Relaxed structures from a DFT study of gaseous HfCpMe2; name: (cyclopentadienyl)dimethylhafnium

They can include metastable forms and fragments. An ion may have rearranged or come apart. Learned potentials proposed many of the starting structures.

The neutral form of HfCpMe2 (7 C, 11 H and 1 Hf atoms, doublet), relaxed in ωB97X-D3(BJ):
19
pbc="F F F"
Hf 0.461 -0.341 -0.094
C -1.781 0.387 -0.849
C -1.125 1.609 -0.531
C -0.859 1.623 0.852
C -1.345 0.41 1.415
C -1.945 -0.341 0.364
H -2.15 0.095 -1.833
H -0.843 2.385 -1.244
H -0.335 2.412 1.394
H -1.324 0.139 2.471
H -2.425 -1.315 0.466
C 2.279 0.924 -0.421
H 3.173 0.292 -0.582
H 2.498 1.583 0.44
H 2.181 1.58 -1.306
C 0.834 -2.553 -0.13
H 0.556 -3.039 0.825
H 0.252 -3.059 -0.924
H 1.899 -2.791 -0.313

The cation of HfCpMe2 (7 C, 11 H and 1 Hf atoms, charge +1, singlet), relaxed in ωB97X-D3(BJ):
19
pbc="F F F"
Hf -0.465 -0.429 0.59
C 1.222 -1.346 -0.952
C 1.338 0.066 -0.955
C 0.142 0.603 -1.519
C -0.704 -0.481 -1.861
C -0.046 -1.686 -1.496
H 1.971 -2.046 -0.576
H 2.197 0.638 -0.605
H -0.077 1.659 -1.676
H -1.698 -0.398 -2.306
H -0.432 -2.698 -1.643
C -1.845 1.229 0.797
H -1.303 2.19 0.857
H -2.646 1.344 0.05
H -2.319 1.082 1.792
C 0.997 -0.01 2.133
H 1.328 1.043 2.092
H 0.438 -0.119 3.089
H 1.899 -0.641 2.191

The anion of HfCpMe2 (7 C, 11 H and 1 Hf atoms, charge -1, singlet), relaxed in ωB97X-D3(BJ):
19
pbc="F F F"
Hf 0.522 -0.348 -0.093
C -1.681 0.334 -0.882
C -1.131 1.602 -0.519
C -0.875 1.615 0.858
C -1.254 0.355 1.417
C -1.827 -0.415 0.341
H -2.074 0.069 -1.862
H -0.861 2.394 -1.221
H -0.37 2.417 1.401
H -1.271 0.11 2.477
H -2.236 -1.424 0.426
C 2.31 1.038 -0.432
H 3.275 0.526 -0.601
H 2.436 1.7 0.449
H 2.116 1.68 -1.317
C 0.737 -2.612 -0.114
H 0.385 -2.994 0.868
H 0.06 -3.008 -0.902
H 1.74 -3.038 -0.295
